Relaxed surfaces of WHf15Sc16N32 (R-3m)

Miller indices refer to the conventional cell with roughly a = 12.7 Å, c = 15.6 Å. A slab's termination, or an adsorbate's site, needn't be the most stable one. Unless it was free, the lattice is the bulk crystal's, which may come from another functional.

A (10-11) slab (15 Hf, 32 N, 16 Sc and 1 W atoms), relaxed in r2SCAN with the first 32 atoms held:
64
Lattice="9.0035 0 0 -0.0159 9.0035 0 0 0 21.8028" pbc="T T F"
N 8.976 0.028 6.214
N 6.773 2.226 6.28
N 2.197 2.281 6.289
N 0.01 4.477 6.271
N 4.453 4.543 6.285
N 2.254 6.737 6.27
N 6.71 6.802 6.289
N 4.511 8.985 6.271
Sc 2.213 0.003 6.376
Hf 6.763 0.024 6.415
Hf 8.976 2.24 6.415
Sc 4.49 2.252 6.369
Hf 2.216 4.519 6.394
Sc 6.744 4.509 6.369
Hf 4.472 6.78 6.394
Sc 8.989 6.791 6.376
N 2.265 0.021 8.536
Sc 4.486 0.016 8.531
N 6.707 0.01 8.525
W 8.988 0.016 8.531
Hf 2.198 2.233 8.531
Sc 6.758 2.242 8.537
N 4.462 2.289 8.548
N 8.989 2.297 8.525
N 2.25 4.497 8.514
Hf 4.478 4.518 8.531
N 6.706 4.538 8.548
Sc 8.98 4.518 8.531
N 4.494 6.746 8.514
N 8.97 6.739 8.536
Sc 2.198 6.793 8.524
Hf 6.758 6.802 8.531
Hf 2.184 0.042 10.716
Sc 6.764 0.013 10.727
Sc 8.987 2.24 10.727
Hf 4.451 2.293 10.744
Sc 2.236 4.505 10.743
Hf 6.703 4.549 10.744
Sc 4.487 6.76 10.743
Hf 8.95 6.819 10.716
N 4.462 0.032 10.848
N 8.984 0.02 10.849
N 2.218 2.262 10.809
N 6.719 2.281 10.841
N 4.477 4.519 10.813
N 8.963 4.542 10.848
N 2.203 6.789 10.834
N 6.73 6.781 10.809
Hf 4.483 0.017 12.922
Hf 6.725 2.274 12.918
Hf 8.978 4.521 12.922
Hf 2.225 6.767 12.912
Sc 8.968 0.036 12.966
N 6.694 0.057 13.04
N 4.497 2.25 13.034
Sc 2.218 2.285 12.953
N 8.942 2.309 13.04
Sc 4.461 4.534 12.962
N 6.746 4.502 13.034
N 2.186 4.561 13.049
N -0.008 6.751 13.012
N 4.43 6.81 13.049
Sc 6.707 6.781 12.953
N 2.237 8.999 13.012

A (10-11) slab (15 Hf, 32 N, 16 Sc and 1 W atoms), relaxed in r2SCAN with the first 32 atoms held:
64
Lattice="9.0035 0 0 -0.0159 9.0035 0 0 0 21.8028" pbc="T T F"
N 6.699 0.051 6.267
N 4.5 2.245 6.259
N 8.948 2.305 6.267
N 6.751 4.5 6.259
N 2.189 4.557 6.252
N -0.005 6.746 6.291
N 4.434 6.806 6.252
N 2.241 8.997 6.291
Hf 4.488 0.014 6.388
Sc 8.97 0.034 6.353
Sc 2.224 2.28 6.368
Hf 6.728 2.272 6.393
Sc 4.466 4.529 6.355
Hf 8.982 4.516 6.388
Hf 2.229 6.763 6.4
Sc 6.712 6.776 6.368
N 4.462 0.037 8.499
Sc 6.758 0.026 8.546
N 8.989 0.014 8.491
N 2.227 2.246 8.545
Sc 8.973 2.246 8.546
Hf 4.475 2.274 8.518
N 6.72 2.28 8.512
Sc 2.223 4.522 8.521
N 4.486 4.509 8.537
Hf 6.722 4.524 8.518
N 8.959 4.542 8.499
N 2.195 6.797 8.521
Sc 4.47 6.773 8.521
N 6.745 6.772 8.545
Hf 2.198 0.02 8.555
Hf 8.972 6.806 8.555
Sc 4.47 0.03 10.739
Hf 2.235 2.224 10.73
Sc 6.729 2.27 10.725
Hf 4.499 4.496 10.729
Sc 8.966 4.534 10.739
Sc 2.191 6.801 10.742
Hf 6.768 6.764 10.73
W -0.001 8.989 10.708
N 2.258 0.011 10.812
N 6.74 0.008 10.824
N 4.473 2.274 10.815
N 8.991 2.263 10.824
N 2.245 4.501 10.847
N 6.722 4.526 10.815
N 8.98 6.745 10.812
N 4.491 6.751 10.847
Sc 2.224 0 12.939
Hf 6.759 0.018 12.892
Hf 8.981 2.244 12.892
Hf 2.221 4.515 12.92
Sc -0.012 6.78 12.939
Hf 4.477 6.775 12.92
N 8.979 0.025 13.037
Sc 4.496 2.247 12.956
N 6.777 2.222 13.026
N 2.202 2.278 13.009
N 0.014 4.472 13.032
N 4.456 4.54 13.019
Sc 6.749 4.504 12.956
N 2.258 6.733 13.033
N 6.713 6.798 13.009
N 4.516 8.982 13.032

A (10-11) slab with H added as an adsorbate (1 H, 15 Hf, 32 N, 16 Sc and 1 W atoms), relaxed in r2SCAN with the first 32 atoms held:
65
Lattice="9.0035 0 0 -0.0159 9.0035 0 0 0 21.8028" pbc="T T F"
N 8.976 0.028 6.214
N 6.773 2.226 6.28
N 2.197 2.281 6.289
N 0.01 4.477 6.271
N 4.453 4.543 6.285
N 2.254 6.737 6.27
N 6.71 6.802 6.289
N 4.511 8.985 6.271
Sc 2.213 0.003 6.376
Hf 6.763 0.024 6.415
Hf 8.976 2.24 6.415
Sc 4.49 2.252 6.369
Hf 2.216 4.519 6.394
Sc 6.744 4.509 6.369
Hf 4.472 6.78 6.394
Sc 8.989 6.791 6.376
N 2.265 0.021 8.536
Sc 4.486 0.016 8.531
N 6.707 0.01 8.525
W 8.988 0.016 8.531
Hf 2.198 2.233 8.531
Sc 6.758 2.242 8.537
N 4.462 2.289 8.548
N 8.989 2.297 8.525
N 2.25 4.497 8.514
Hf 4.478 4.518 8.531
N 6.706 4.538 8.548
Sc 8.98 4.518 8.531
N 4.494 6.746 8.514
N 8.97 6.739 8.536
Sc 2.198 6.793 8.524
Hf 6.758 6.802 8.531
Hf 2.165 0.043 10.715
Sc 6.78 0.011 10.728
Hf 4.451 2.303 10.748
Sc 4.487 6.749 10.746
Hf 8.951 6.78 10.739
N 4.461 0.034 10.844
N 8.984 0.018 10.846
N 2.213 2.261 10.812
N 6.722 2.28 10.845
Sc 8.985 2.276 10.751
Sc 2.196 4.506 10.764
N 4.476 4.516 10.804
Hf 6.742 4.545 10.764
N 8.954 4.547 10.799
N 2.198 6.789 10.836
N 6.736 6.777 10.813
Hf 4.483 0.015 12.918
Hf 6.727 2.275 12.926
Hf 2.22 6.763 12.919
Sc 8.967 0.035 12.964
N 6.694 0.056 13.032
N 4.495 2.247 13.025
Sc 2.216 2.286 12.963
N 8.938 2.301 13.024
Sc 4.458 4.534 12.962
N 6.733 4.499 13.001
N 2.195 4.561 13.025
N -0.005 6.76 12.989
N 4.432 6.809 13.041
Sc 6.71 6.777 12.966
N 2.237 8.999 13.002
Hf 8.979 4.518 13.202
H 8.933 4.572 15.106

A (10-11) slab with H added as an adsorbate (1 H, 15 Hf, 32 N, 16 Sc and 1 W atoms), relaxed in r2SCAN with the first 32 atoms held:
65
Lattice="9.0035 0 0 -0.0159 9.0035 0 0 0 21.8028" pbc="T T F"
N 6.699 0.051 6.267
N 4.5 2.245 6.259
N 8.948 2.305 6.267
N 6.751 4.5 6.259
N 2.189 4.557 6.252
N -0.005 6.746 6.291
N 4.434 6.806 6.252
N 2.241 8.997 6.291
Hf 4.488 0.014 6.388
Sc 8.97 0.034 6.353
Sc 2.224 2.28 6.368
Hf 6.728 2.272 6.393
Sc 4.466 4.529 6.355
Hf 8.982 4.516 6.388
Hf 2.229 6.763 6.4
Sc 6.712 6.776 6.368
N 4.462 0.037 8.499
Sc 6.758 0.026 8.546
N 8.989 0.014 8.491
N 2.227 2.246 8.545
Sc 8.973 2.246 8.546
Hf 4.475 2.274 8.518
N 6.72 2.28 8.512
Sc 2.223 4.522 8.521
N 4.486 4.509 8.537
Hf 6.722 4.524 8.518
N 8.959 4.542 8.499
N 2.195 6.797 8.521
Sc 4.47 6.773 8.521
N 6.745 6.772 8.545
Hf 2.198 0.02 8.555
Hf 8.972 6.806 8.555
Hf 2.234 2.258 10.745
Sc 6.728 2.279 10.727
Hf 6.774 6.759 10.733
W 0.021 8.976 10.706
N 2.267 0.011 10.803
Sc 4.456 0.033 10.75
N 6.736 0.008 10.823
N 4.472 2.275 10.816
N 8.994 2.265 10.826
Sc 0.006 4.538 10.765
N 2.249 4.493 10.808
Hf 4.451 4.5 10.753
N 6.724 4.526 10.805
N 8.985 6.735 10.814
Sc 2.188 6.768 10.762
N 4.489 6.751 10.85
Hf 6.76 0.019 12.886
Hf 8.983 2.244 12.896
Sc 6.748 4.501 12.945
Sc -0.01 6.777 12.947
Hf 4.473 6.77 12.927
Sc 2.204 9.003 12.928
N 8.979 0.023 13.024
Sc 4.495 2.25 12.966
N 6.778 2.22 13.02
N 2.198 2.265 12.979
N 0.007 4.467 13.004
N 4.47 4.541 12.983
N 2.261 6.741 13.008
N 6.715 6.796 13.001
N 4.517 8.98 13.017
Hf 2.217 4.512 13.186
H 2.287 4.468 15.093

A (10-11) slab with N added as an adsorbate (15 Hf, 33 N, 16 Sc and 1 W atoms), relaxed in r2SCAN with the first 32 atoms held:
65
Lattice="9.0035 0 0 -0.0159 9.0035 0 0 0 21.8028" pbc="T T F"
N 8.976 0.028 6.214
N 6.773 2.226 6.28
N 2.197 2.281 6.289
N 0.01 4.477 6.271
N 4.453 4.543 6.285
N 2.254 6.737 6.27
N 6.71 6.802 6.289
N 4.511 8.985 6.271
Sc 2.213 0.003 6.376
Hf 6.763 0.024 6.415
Hf 8.976 2.24 6.415
Sc 4.49 2.252 6.369
Hf 2.216 4.519 6.394
Sc 6.744 4.509 6.369
Hf 4.472 6.78 6.394
Sc 8.989 6.791 6.376
N 2.265 0.021 8.536
Sc 4.486 0.016 8.531
N 6.707 0.01 8.525
W 8.988 0.016 8.531
Hf 2.198 2.233 8.531
Sc 6.758 2.242 8.537
N 4.462 2.289 8.548
N 8.989 2.297 8.525
N 2.25 4.497 8.514
Hf 4.478 4.518 8.531
N 6.706 4.538 8.548
Sc 8.98 4.518 8.531
N 4.494 6.746 8.514
N 8.97 6.739 8.536
Sc 2.198 6.793 8.524
Hf 6.758 6.802 8.531
Hf 2.196 0.049 10.723
Sc 8.967 2.228 10.736
Sc 2.237 4.505 10.746
Hf 6.689 4.529 10.744
Hf 8.941 6.834 10.72
N 4.448 0.039 10.844
Sc 6.739 0.037 10.751
N 2.215 2.263 10.806
Hf 4.463 2.289 10.758
N 4.469 4.522 10.807
N 8.955 4.54 10.848
N 2.2 6.796 10.835
Sc 4.49 6.773 10.752
N 6.737 6.774 10.818
N 8.994 0.014 10.861
N 6.716 2.291 10.851
N 6.747 0.002 12.818
Hf 8.974 4.514 12.925
Hf 2.226 6.773 12.916
N 2.261 0 13.031
Hf 4.5 0.036 13.033
Sc 8.981 0.041 13.005
Sc 2.213 2.292 12.951
N 4.452 2.29 12.977
Hf 6.708 2.251 13.03
N 8.942 2.312 13.037
Sc 4.45 4.536 12.963
N 6.743 4.49 13.041
N 2.179 4.565 13.042
N -0.008 6.747 13.015
N 4.427 6.812 13.039
Sc 6.703 6.759 12.978
N 6.385 0.375 14.176

A (10-11) slab with N added as an adsorbate (15 Hf, 33 N, 16 Sc and 1 W atoms), relaxed in r2SCAN with the first 32 atoms held:
65
Lattice="9.0035 0 0 -0.0159 9.0035 0 0 0 21.8028" pbc="T T F"
N 8.976 0.028 6.214
N 6.773 2.226 6.28
N 2.197 2.281 6.289
N 0.01 4.477 6.271
N 4.453 4.543 6.285
N 2.254 6.737 6.27
N 6.71 6.802 6.289
N 4.511 8.985 6.271
Sc 2.213 0.003 6.376
Hf 6.763 0.024 6.415
Hf 8.976 2.24 6.415
Sc 4.49 2.252 6.369
Hf 2.216 4.519 6.394
Sc 6.744 4.509 6.369
Hf 4.472 6.78 6.394
Sc 8.989 6.791 6.376
N 2.265 0.021 8.536
Sc 4.486 0.016 8.531
N 6.707 0.01 8.525
W 8.988 0.016 8.531
Hf 2.198 2.233 8.531
Sc 6.758 2.242 8.537
N 4.462 2.289 8.548
N 8.989 2.297 8.525
N 2.25 4.497 8.514
Hf 4.478 4.518 8.531
N 6.706 4.538 8.548
Sc 8.98 4.518 8.531
N 4.494 6.746 8.514
N 8.97 6.739 8.536
Sc 2.198 6.793 8.524
Hf 6.758 6.802 8.531
Hf 2.167 0.026 10.712
Sc 6.767 0.015 10.727
Hf 4.446 2.299 10.748
Sc 8.985 2.256 10.741
Hf 6.718 4.557 10.747
Hf 8.95 6.816 10.732
N 4.452 0.034 10.849
N 8.975 0.027 10.841
N 2.217 2.255 10.818
N 6.719 2.285 10.843
Sc 2.209 4.535 10.768
N 4.479 4.515 10.819
N 8.949 4.544 10.848
N 2.192 6.802 10.842
Sc 4.468 6.756 10.751
N 6.724 6.79 10.807
N 2.243 4.502 12.842
Hf 4.475 0.014 12.925
Hf 6.726 2.28 12.922
Sc 6.701 6.793 12.948
Sc 8.954 0.037 12.963
N 6.684 0.066 13.033
N 4.494 2.249 13.036
Sc 2.212 2.256 12.974
N 8.938 2.312 13.035
Hf -0.006 4.543 13.04
Sc 4.486 4.539 12.99
N 6.756 4.511 13.043
Hf 2.197 6.752 13.027
N 4.424 6.813 13.041
N 8.949 6.803 12.955
N 2.23 8.991 13.024
N 1.834 4.91 14.187

A (10-11) slab with N added as an adsorbate (15 Hf, 33 N, 16 Sc and 1 W atoms), relaxed in r2SCAN with the first 32 atoms held:
65
Lattice="9.0035 0 0 -0.0159 9.0035 0 0 0 21.8028" pbc="T T F"
N 6.699 0.051 6.267
N 4.5 2.245 6.259
N 8.948 2.305 6.267
N 6.751 4.5 6.259
N 2.189 4.557 6.252
N -0.005 6.746 6.291
N 4.434 6.806 6.252
N 2.241 8.997 6.291
Hf 4.488 0.014 6.388
Sc 8.97 0.034 6.353
Sc 2.224 2.28 6.368
Hf 6.728 2.272 6.393
Sc 4.466 4.529 6.355
Hf 8.982 4.516 6.388
Hf 2.229 6.763 6.4
Sc 6.712 6.776 6.368
N 4.462 0.037 8.499
Sc 6.758 0.026 8.546
N 8.989 0.014 8.491
N 2.227 2.246 8.545
Sc 8.973 2.246 8.546
Hf 4.475 2.274 8.518
N 6.72 2.28 8.512
Sc 2.223 4.522 8.521
N 4.486 4.509 8.537
Hf 6.722 4.524 8.518
N 8.959 4.542 8.499
N 2.195 6.797 8.521
Sc 4.47 6.773 8.521
N 6.745 6.772 8.545
Hf 2.198 0.02 8.555
Hf 8.972 6.806 8.555
Hf 2.243 2.237 10.731
Sc 6.731 2.268 10.727
Hf 6.754 6.756 10.731
W 0.017 8.97 10.708
N 2.263 0.013 10.816
Sc 4.461 0.011 10.756
N 6.737 0.001 10.824
N 4.483 2.267 10.805
N 8.998 2.267 10.824
Hf 4.489 4.507 10.75
N 6.729 4.517 10.805
Sc 8.985 4.543 10.756
N 8.978 6.741 10.816
Sc 2.212 6.78 10.767
N 2.248 4.489 10.85
N 4.503 6.748 10.85
N 2.202 6.789 12.841
Hf 6.756 0.013 12.892
Sc 4.51 2.247 12.948
Hf 8.987 2.247 12.892
Sc 6.749 4.49 12.948
Sc 2.224 0.029 12.955
N 8.981 0.023 13.034
N 6.787 2.212 13.019
N 2.207 2.288 13.021
N 0.02 4.466 13.017
Hf 2.243 4.533 13.033
N 4.508 4.487 12.953
Hf 4.458 6.753 13.033
N 6.704 6.792 13.021
Sc 8.963 6.78 12.955
N 4.521 8.976 13.017
N 2.616 6.377 14.183

A (10-11) slab (15 Hf, 32 N, 16 Sc and 1 W atoms), relaxed in HSE06+D4 with the first 32 atoms held:
64
Lattice="9.0035 0 0 -0.0159 9.0035 0 0 0 21.8028" pbc="T T F"
N 8.976 0.028 6.214
N 6.773 2.226 6.28
N 2.197 2.281 6.289
N 0.01 4.477 6.271
N 4.453 4.543 6.285
N 2.254 6.737 6.27
N 6.71 6.802 6.289
N 4.511 8.985 6.271
Sc 2.213 0.003 6.376
Hf 6.763 0.024 6.415
Hf 8.976 2.24 6.415
Sc 4.49 2.252 6.369
Hf 2.216 4.519 6.394
Sc 6.744 4.509 6.369
Hf 4.472 6.78 6.394
Sc 8.989 6.791 6.376
N 2.265 0.021 8.536
Sc 4.486 0.016 8.531
N 6.707 0.01 8.525
W 8.988 0.016 8.531
Hf 2.198 2.233 8.531
Sc 6.758 2.242 8.537
N 4.462 2.289 8.548
N 8.989 2.297 8.525
N 2.25 4.497 8.514
Hf 4.478 4.518 8.531
N 6.706 4.538 8.548
Sc 8.98 4.518 8.531
N 4.494 6.746 8.514
N 8.97 6.739 8.536
Sc 2.198 6.793 8.524
Hf 6.758 6.802 8.531
Sc 6.772 0.019 10.698
Hf 2.167 0.05 10.685
Sc 8.981 2.231 10.698
Hf 4.449 2.302 10.721
Sc 2.238 4.503 10.717
Hf 6.693 4.55 10.721
Sc 4.489 6.757 10.717
Hf 8.941 6.836 10.685
N 4.46 0.034 10.812
N 8.974 0.03 10.831
N 2.201 2.266 10.783
N 6.726 2.273 10.8
N 4.466 4.529 10.782
N 8.962 4.543 10.812
N 2.2 6.792 10.793
N 6.726 6.798 10.783
Hf 4.479 0.022 12.88
Sc 8.962 0.041 12.92
Sc 2.219 2.287 12.901
Hf 6.716 2.283 12.871
Sc 4.459 4.536 12.918
Hf 8.974 4.524 12.88
Hf 2.219 6.772 12.864
Sc 6.705 6.781 12.901
N 6.692 0.059 12.994
N 4.49 2.251 13.004
N 8.941 2.312 12.994
N 6.745 4.509 13.004
N 2.183 4.563 13.003
N -0.01 6.754 12.976
N 4.429 6.813 13.003
N 2.233 9.001 12.976

A (10-11) slab with H added as an adsorbate (1 H, 15 Hf, 32 N, 16 Sc and 1 W atoms), relaxed in HSE06+D4 with the first 32 atoms held:
65
Lattice="9.0035 0 0 -0.0159 9.0035 0 0 0 21.8028" pbc="T T F"
N 8.976 0.028 6.214
N 6.773 2.226 6.28
N 2.197 2.281 6.289
N 0.01 4.477 6.271
N 4.453 4.543 6.285
N 2.254 6.737 6.27
N 6.71 6.802 6.289
N 4.511 8.985 6.271
Sc 2.213 0.003 6.376
Hf 6.763 0.024 6.415
Hf 8.976 2.24 6.415
Sc 4.49 2.252 6.369
Hf 2.216 4.519 6.394
Sc 6.744 4.509 6.369
Hf 4.472 6.78 6.394
Sc 8.989 6.791 6.376
N 2.265 0.021 8.536
Sc 4.486 0.016 8.531
N 6.707 0.01 8.525
W 8.988 0.016 8.531
Hf 2.198 2.233 8.531
Sc 6.758 2.242 8.537
N 4.462 2.289 8.548
N 8.989 2.297 8.525
N 2.25 4.497 8.514
Hf 4.478 4.518 8.531
N 6.706 4.538 8.548
Sc 8.98 4.518 8.531
N 4.494 6.746 8.514
N 8.97 6.739 8.536
Sc 2.198 6.793 8.524
Hf 6.758 6.802 8.531
Hf 2.158 0.048 10.688
Sc 6.783 0.014 10.701
Hf 4.447 2.305 10.723
Sc 8.983 2.27 10.724
Sc 2.197 4.505 10.737
Hf 6.735 4.549 10.737
Sc 4.489 6.75 10.72
Hf 8.946 6.791 10.709
N 4.46 0.033 10.808
N 8.977 0.025 10.825
N 2.202 2.267 10.792
N 6.726 2.278 10.81
N 4.47 4.524 10.783
N 8.956 4.547 10.773
N 2.199 6.789 10.801
N 6.731 6.786 10.793
Hf 4.478 0.021 12.876
Sc 8.962 0.04 12.917
Sc 2.216 2.29 12.914
Hf 6.72 2.282 12.882
Sc 4.455 4.537 12.913
Hf 2.216 6.768 12.876
Sc 6.707 6.779 12.916
N 6.691 0.058 12.983
N 4.488 2.25 12.994
N 8.935 2.3 12.972
N 6.726 4.506 12.967
N 2.197 4.565 12.972
N -0.009 6.768 12.952
N 4.43 6.813 12.993
N 2.233 9.002 12.965
Hf 8.975 4.522 13.139
H 8.946 4.562 15.051

A (10-11) slab with N added as an adsorbate (15 Hf, 33 N, 16 Sc and 1 W atoms), relaxed in HSE06+D4 with the first 32 atoms held:
65
Lattice="9.0035 0 0 -0.0159 9.0035 0 0 0 21.8028" pbc="T T F"
N 8.976 0.028 6.214
N 6.773 2.226 6.28
N 2.197 2.281 6.289
N 0.01 4.477 6.271
N 4.453 4.543 6.285
N 2.254 6.737 6.27
N 6.71 6.802 6.289
N 4.511 8.985 6.271
Sc 2.213 0.003 6.376
Hf 6.763 0.024 6.415
Hf 8.976 2.24 6.415
Sc 4.49 2.252 6.369
Hf 2.216 4.519 6.394
Sc 6.744 4.509 6.369
Hf 4.472 6.78 6.394
Sc 8.989 6.791 6.376
N 2.265 0.021 8.536
Sc 4.486 0.016 8.531
N 6.707 0.01 8.525
W 8.988 0.016 8.531
Hf 2.198 2.233 8.531
Sc 6.758 2.242 8.537
N 4.462 2.289 8.548
N 8.989 2.297 8.525
N 2.25 4.497 8.514
Hf 4.478 4.518 8.531
N 6.706 4.538 8.548
Sc 8.98 4.518 8.531
N 4.494 6.746 8.514
N 8.97 6.739 8.536
Sc 2.198 6.793 8.524
Hf 6.758 6.802 8.531
Sc 6.742 0.037 10.723
Hf 2.192 0.053 10.695
Sc 8.964 2.224 10.706
Hf 4.46 2.293 10.732
Sc 2.237 4.503 10.717
Hf 6.684 4.531 10.718
Sc 4.492 6.773 10.724
Hf 8.939 6.839 10.691
N 4.45 0.035 10.808
N 8.987 0.019 10.838
N 2.207 2.271 10.785
N 6.721 2.284 10.816
N 4.46 4.527 10.784
N 8.956 4.538 10.811
N 2.203 6.794 10.799
N 6.732 6.786 10.797
N 6.738 8.999 12.8
Sc 8.989 0.042 12.942
Sc 2.213 2.295 12.9
N 4.437 2.302 12.936
Sc 4.448 4.535 12.913
Hf 8.971 4.513 12.881
Sc 6.702 6.749 12.915
Hf 2.227 6.773 12.871
N 2.257 0.001 12.994
Hf 4.5 0.043 12.99
Hf 6.7 2.251 12.985
N 8.943 2.31 12.987
N 6.742 4.493 13.009
N 2.177 4.566 12.994
N -0.008 6.748 12.974
N 4.427 6.811 12.99
N 6.334 0.419 14.126
